Relaxed surfaces of Mo2Hf (Fd-3m)

Miller indices refer to the conventional cell with roughly a = 7.5 Å. A slab's termination, or an adsorbate's site, needn't be the most stable one. Unless it was free, the lattice is the bulk crystal's, which may come from another functional.

A (311) slab (20 Hf and 40 Mo atoms), relaxed in r2SCAN:
60
Lattice="9.2479 0 0 3.0826 10.2239 0 0 0 26.3834" pbc="T T F"
Mo 5.381 5.345 7.744
Hf 8.537 1.62 8.513
Hf 10.027 6.729 8.504
Mo 7.588 4.687 8.643
Mo 2.27 1.966 8.698
Mo 3.116 4.643 8.719
Mo 3.91 7.158 8.703
Mo 4.668 9.921 8.68
Mo 9.23 9.755 8.798
Hf 5.415 2.642 9.056
Hf 6.908 7.591 9.055
Mo 9.988 3.968 9.697
Mo 11.624 9.042 9.719
Hf 3.853 0.231 10.633
Hf 5.391 5.343 10.705
Mo 6.945 0.707 10.885
Mo 3.075 3.239 10.907
Mo 7.711 3.263 10.929
Mo 8.475 5.8 10.935
Mo 4.634 8.374 10.925
Mo 9.253 8.352 10.894
Hf 0.777 1.158 11.202
Hf 2.317 6.277 11.19
Mo 5.407 2.554 12.08
Mo 6.943 7.66 12.072
Hf 10.012 3.95 12.882
Hf 11.553 9.068 12.894
Mo 7.699 1.843 13.196
Mo 3.084 1.853 13.166
Mo 3.853 4.415 13.192
Mo 4.622 6.977 13.217
Mo 9.255 6.987 13.188
Mo 5.395 9.527 13.192
Hf 6.943 4.879 13.501
Hf 8.484 9.986 13.489
Mo 0.763 1.17 14.312
Mo 2.299 6.276 14.303
Hf 5.39 2.553 15.194
Hf 6.929 7.672 15.181
Mo 8.479 3.03 15.448
Mo 3.073 0.456 15.458
Mo 7.702 0.477 15.489
Mo 4.631 5.591 15.476
Mo 9.244 5.567 15.455
Mo 10.009 8.123 15.498
Hf 2.316 3.486 15.678
Hf 3.854 8.599 15.75
Mo 6.967 4.862 16.686
Mo 8.413 10.012 16.665
Hf 0.799 1.239 17.329
Hf 2.292 6.187 17.328
Mo 10.807 9.299 17.586
Mo 3.797 1.672 17.681
Mo 9.366 4.142 17.74
Mo 4.591 4.187 17.664
Mo 5.436 6.863 17.685
Mo 6.121 9.133 17.703
Hf 6.927 2.1 17.88
Hf 8.417 7.21 17.87
Mo 2.325 3.485 18.639

A (311) slab (10 Hf and 20 Mo atoms), relaxed in r2SCAN with the first 11 atoms held:
30
Lattice="5.3393 0 0 -2.6696 8.8542 0 0 0 25.5296" pbc="T T F"
Mo 1.335 2.012 10.915
Mo 0 6.439 10.915
Mo 2.67 6.439 10.915
Hf 4.004 0.402 11.2
Mo 1.335 4.427 12.053
Hf -1.335 8.452 12.907
Mo 0 2.415 13.192
Mo 2.67 2.415 13.192
Mo 1.335 6.842 13.192
Hf -1.335 5.232 13.476
Mo 4.004 0.402 14.33
Mo 4.004 3.661 7.742
Hf 1.334 7.639 8.48
Mo -0.043 1.622 8.696
Mo 2.712 1.622 8.696
Mo -1.335 5.891 8.654
Hf 1.335 4.39 9.014
Mo -1.335 8.435 9.697
Hf 4.004 3.61 10.667
Hf 1.335 4.412 15.154
Mo 0.003 7.232 15.443
Mo 2.666 7.232 15.443
Mo 4.005 2.813 15.506
Hf 1.335 1.184 15.734
Mo -1.335 5.194 16.639
Hf 4.004 0.329 17.331
Mo 0.166 3.184 17.645
Mo 2.503 3.185 17.644
Mo -1.333 7.6 17.614
Hf 1.335 5.99 17.828

A (110) slab (10 Hf and 20 Mo atoms), relaxed in r2SCAN with the first 12 atoms held:
30
Lattice="5.3393 0 0 0 7.5509 0 0 0 27.0134" pbc="T T F"
Hf 1.335 0.944 11.504
Mo 0 3.775 11.504
Mo 2.67 3.775 11.504
Hf 4.004 6.607 11.504
Mo 4.004 1.888 12.839
Mo 1.335 5.663 12.839
Mo 0 0 14.174
Mo 2.67 0 14.174
Hf 1.335 2.832 14.174
Hf 4.004 4.719 14.174
Mo 4.004 1.888 15.509
Mo 1.335 5.663 15.509
Mo 4.004 1.964 7.722
Mo 1.335 5.587 7.722
Mo 0 0 8.786
Mo 2.67 0 8.786
Hf 1.335 2.836 8.901
Hf 4.004 4.715 8.901
Mo 4.004 1.893 10.158
Mo 1.335 5.658 10.158
Hf 1.335 0.925 16.853
Mo 0 3.775 16.865
Mo 2.67 3.775 16.865
Hf 4.004 6.626 16.853
Mo 4.004 1.858 18.231
Mo 1.335 5.693 18.231
Hf 1.335 2.783 19.345
Hf 4.004 4.768 19.345
Mo 0 0 19.402
Mo 2.67 0 19.402

A (100) slab (16 Hf and 32 Mo atoms), relaxed in r2SCAN:
48
Lattice="5.3393 0 0 0 10.6786 0 0 0 30.1018" pbc="T T F"
Mo 1.571 6.674 7.696
Mo 3.768 6.674 7.696
Hf 2.67 4.069 8.592
Hf 2.67 9.279 8.592
Mo 0 0.118 9.361
Mo 0 2.552 9.361
Mo 0 5.282 9.401
Mo 0 8.066 9.401
Hf 2.67 1.335 10.365
Hf 2.67 6.674 10.428
Mo 1.337 3.99 11.267
Mo 4.003 3.99 11.267
Mo 1.337 9.358 11.267
Mo 4.003 9.358 11.267
Hf 0 1.335 12.202
Hf 0 6.674 12.241
Mo 2.67 0.002 13.16
Mo 2.67 2.667 13.16
Mo 2.67 5.328 13.18
Mo 2.67 8.02 13.18
Hf 0 4 14.105
Hf 0 9.348 14.105
Mo 1.338 1.335 15.05
Mo 4.001 1.335 15.05
Mo 1.332 6.674 15.052
Mo 4.008 6.674 15.052
Hf 2.67 4.009 15.997
Hf 2.67 9.339 15.997
Mo 0 2.681 16.922
Mo 0 5.341 16.942
Mo 0 8.007 16.942
Mo 0 10.667 16.922
Hf 2.67 1.335 17.861
Hf 2.67 6.674 17.899
Mo 1.333 4.019 18.835
Mo 4.006 4.019 18.835
Mo 1.333 9.33 18.835
Mo 4.006 9.33 18.835
Hf 0 1.335 19.673
Hf 0 6.674 19.736
Mo 2.67 2.727 20.701
Mo 2.67 5.457 20.741
Mo 2.67 7.891 20.741
Mo 2.67 10.621 20.701
Hf 0 3.94 21.509
Hf 0 9.409 21.509
Mo 1.099 1.335 22.406
Mo 4.241 1.335 22.406

A (111) slab (8 Hf and 16 Mo atoms), relaxed in r2SCAN with the first 12 atoms held:
24
Lattice="5.3393 0 0 -2.6696 4.6239 0 0 0 30.8032" pbc="T T F"
Mo 0 1.541 11.86
Mo 2.67 1.541 11.86
Mo 1.335 3.853 11.86
Hf -1.335 3.853 13.494
Mo 4.004 0.771 14.039
Hf 1.335 2.312 14.584
Mo 0 0 16.219
Mo 2.67 0 16.219
Mo -1.335 2.312 16.219
Hf 1.335 2.312 17.854
Mo -1.335 3.853 18.399
Hf 4.004 0.771 18.944
Mo 1.335 0.701 7.603
Mo -0.06 3.117 7.603
Mo 2.73 3.117 7.603
Hf 4.004 0.771 9.098
Mo 1.335 2.312 9.691
Hf -1.335 3.853 10.225
Mo 1.335 0.764 20.555
Mo -0.005 3.086 20.555
Mo 2.675 3.086 20.555
Hf 4.004 0.771 22.112
Mo 1.335 2.312 22.645
Hf -1.335 3.853 23.113

A (331) slab (24 Hf and 48 Mo atoms), relaxed in r2SCAN:
72
Lattice="10.6786 0 0 2.6696 11.6367 0 0 0 25.3937" pbc="T T F"
Mo 3.997 2.838 7.771
Hf 4.002 7.487 7.923
Hf 9.35 7.468 7.957
Mo 2.628 4.933 8.407
Mo 5.387 4.939 8.407
Mo 8.038 4.904 8.454
Mo 10.649 4.904 8.454
Mo 4.03 10.72 8.557
Mo 9.321 10.72 8.569
Hf 1.392 2.157 9.119
Hf 6.615 2.16 9.117
Mo 6.668 6.938 9.212
Mo 12.02 6.93 9.216
Hf 4.004 0.335 9.533
Hf 9.342 0.278 9.536
Mo 9.343 3.367 10.04
Mo 5.354 9.141 10.046
Mo 4.004 3.378 10.149
Mo 2.652 9.139 10.05
Mo 7.985 9.143 10.057
Mo 10.701 9.144 10.06
Hf 4.006 6.426 10.77
Hf 9.344 6.41 10.783
Mo 4 11.333 10.961
Mo 9.345 11.34 10.965
Hf 1.333 4.599 11.182
Hf 6.677 4.601 11.181
Mo 8.021 1.846 11.822
Mo 10.666 1.842 11.821
Mo 6.674 7.68 11.836
Mo 12.015 7.682 11.838
Mo 2.662 1.846 11.87
Mo 5.344 1.85 11.869
Hf 6.675 10.704 12.488
Hf 12.011 10.703 12.486
Mo 4.004 3.997 12.69
Mo 9.344 3.965 12.704
Hf 4.007 8.896 12.907
Hf 9.342 8.894 12.906
Mo 8.004 6.112 13.525
Mo 10.686 6.116 13.523
Mo 1.333 0.28 13.556
Mo 6.674 0.282 13.557
Mo 2.682 6.12 13.573
Mo 5.328 6.116 13.572
Hf 1.337 3.363 14.212
Hf 6.671 3.361 14.213
Mo 6.673 8.258 14.429
Mo 12.018 8.266 14.433
Hf 9.343 1.536 14.624
Hf 4.004 1.552 14.611
Mo 9.345 4.584 15.245
Mo 2.687 10.459 15.343
Mo 5.317 10.454 15.333
Mo 8.033 10.455 15.337
Mo 10.664 10.457 15.348
Mo 4.005 4.595 15.354
Hf 9.345 7.627 15.86
Hf 4.006 7.684 15.858
Mo 1.328 1.032 16.178
Mo 6.68 1.024 16.182
Hf 6.733 5.802 16.277
Hf 11.956 5.805 16.275
Mo 6.697 8.879 16.825
Mo 11.988 8.878 16.837
Mo 2.699 3.058 16.94
Mo 5.31 3.058 16.939
Mo 7.961 3.023 16.987
Mo 10.72 3.029 16.987
Hf 3.999 0.494 17.437
Hf 9.346 0.475 17.47
Mo 9.351 5.124 17.623

A (210) slab (14 Hf and 28 Mo atoms), relaxed in r2SCAN with the first 15 atoms held:
42
Lattice="7.5509 0 0 -3.7754 8.4421 0 0 0 26.3969" pbc="T T F"
Hf 2.832 4.643 11.299
Mo 0 3.377 11.721
Mo 1.888 7.598 11.721
Hf 4.719 2.111 12.143
Mo 0 0.844 12.565
Mo -1.888 5.065 12.565
Hf -0.944 8.02 12.987
Mo 1.888 2.533 13.409
Mo 3.775 6.754 13.409
Hf 0.944 5.487 13.832
Mo 5.663 0 14.254
Mo 3.775 4.221 14.254
Hf -0.944 2.955 14.676
Mo 3.775 1.688 15.098
Mo -1.888 5.909 15.098
Mo 5.6 3.469 7.748
Mo 3.967 7.629 7.683
Hf -1.026 6.307 8.106
Mo 1.774 0.745 8.368
Mo 3.722 5.154 8.389
Hf 0.907 3.796 8.859
Mo 3.702 2.505 9.167
Mo 1.915 6.719 9.169
Hf 6.595 1.26 9.609
Mo 0.037 8.401 9.98
Mo 5.652 4.216 10.063
Hf -2.852 7.173 10.496
Mo 1.889 1.687 10.844
Mo 0.012 5.907 10.89
Hf 0.924 0.423 15.49
Mo -0.005 7.622 15.903
Mo 1.871 3.387 15.959
Hf 2.849 6.354 16.349
Mo 5.697 0.859 16.841
Mo -0.084 5.092 16.839
Hf 4.688 3.793 17.129
Mo -0.044 2.462 17.622
Mo -1.955 6.827 17.654
Hf 2.784 1.239 17.855
Mo 1.848 4.289 18.224
Mo 0.136 0.012 18.321
Hf 0.887 7.206 18.594

A (211) slab (28 Hf and 56 Mo atoms), relaxed in r2SCAN:
84
Lattice="5.3393 0 0 0 26.157 0 0 0 25.7892" pbc="T T F"
Mo 2.732 2.211 7.758
Mo 5.277 2.211 7.758
Mo 1.335 26.035 8.282
Hf 1.335 4.846 8.444
Mo 4.004 6.451 8.444
Hf 1.335 8.143 8.433
Hf 1.335 21.196 8.443
Mo 1.335 13.096 8.476
Hf 1.335 17.978 8.496
Mo 4.004 19.534 8.463
Mo 0.063 23.993 9.045
Mo 2.607 23.993 9.045
Mo 0.047 10.944 9.064
Mo 2.623 10.944 9.064
Hf 4.004 0.492 9.74
Mo 1.335 2.16 9.812
Mo 4.004 8.805 9.769
Hf 4.004 13.565 9.849
Mo 1.335 15.155 9.775
Mo 4.004 21.859 9.774
Hf 4.004 3.81 9.856
Hf 4.004 16.9 9.902
Mo 2.671 6.55 10.58
Mo 5.338 6.55 10.58
Mo 0.005 19.611 10.61
Mo 2.665 19.611 10.61
Hf 1.335 9.291 11.335
Hf 1.335 22.346 11.347
Hf 1.335 25.6 11.32
Mo 1.335 4.355 11.412
Mo 4.004 10.912 11.371
Hf 1.335 12.532 11.364
Mo 1.335 17.396 11.366
Mo 4.004 23.961 11.353
Mo 2.67 2.158 12.119
Mo 5.338 2.158 12.119
Mo 2.67 15.24 12.138
Mo 5.338 15.24 12.138
Hf 4.004 4.903 12.92
Mo 1.335 6.539 12.895
Hf 4.004 8.175 12.869
Mo 4.004 13.083 12.908
Hf 4.004 17.978 12.908
Mo 1.335 19.618 12.895
Hf 4.004 21.257 12.882
Mo 4.004 26.152 12.881
Mo 2.67 10.921 13.67
Mo 5.338 10.921 13.67
Mo 2.67 23.995 13.651
Mo 5.338 23.995 13.651
Hf 1.335 0.547 14.425
Mo 4.004 2.167 14.418
Mo 1.335 8.724 14.377
Mo 4.004 15.274 14.437
Hf 1.335 16.889 14.442
Mo 1.335 21.839 14.423
Hf 1.335 3.787 14.454
Hf 1.335 13.636 14.469
Mo 2.671 6.528 15.209
Mo 5.338 6.528 15.209
Mo 0.005 19.625 15.179
Mo 2.665 19.625 15.179
Hf 4.004 9.269 15.933
Hf 4.004 22.336 15.887
Hf 4.004 25.67 15.94
Mo 4.004 4.273 16.02
Mo 1.335 10.918 15.977
Hf 4.004 12.587 16.049
Mo 4.004 17.377 16.015
Mo 1.335 24.08 16.014
Mo 0.047 2.135 16.726
Mo 2.623 2.135 16.726
Mo 0.063 15.242 16.744
Mo 2.607 15.242 16.744
Mo 4.004 6.627 17.345
Hf 1.335 8.232 17.345
Hf 1.335 18.039 17.346
Mo 4.004 19.701 17.326
Hf 1.335 21.258 17.293
Mo 1.335 26.139 17.313
Hf 1.335 4.935 17.356
Mo 1.335 13.2 17.507
Mo 2.732 10.867 18.031
Mo 5.277 10.867 18.031
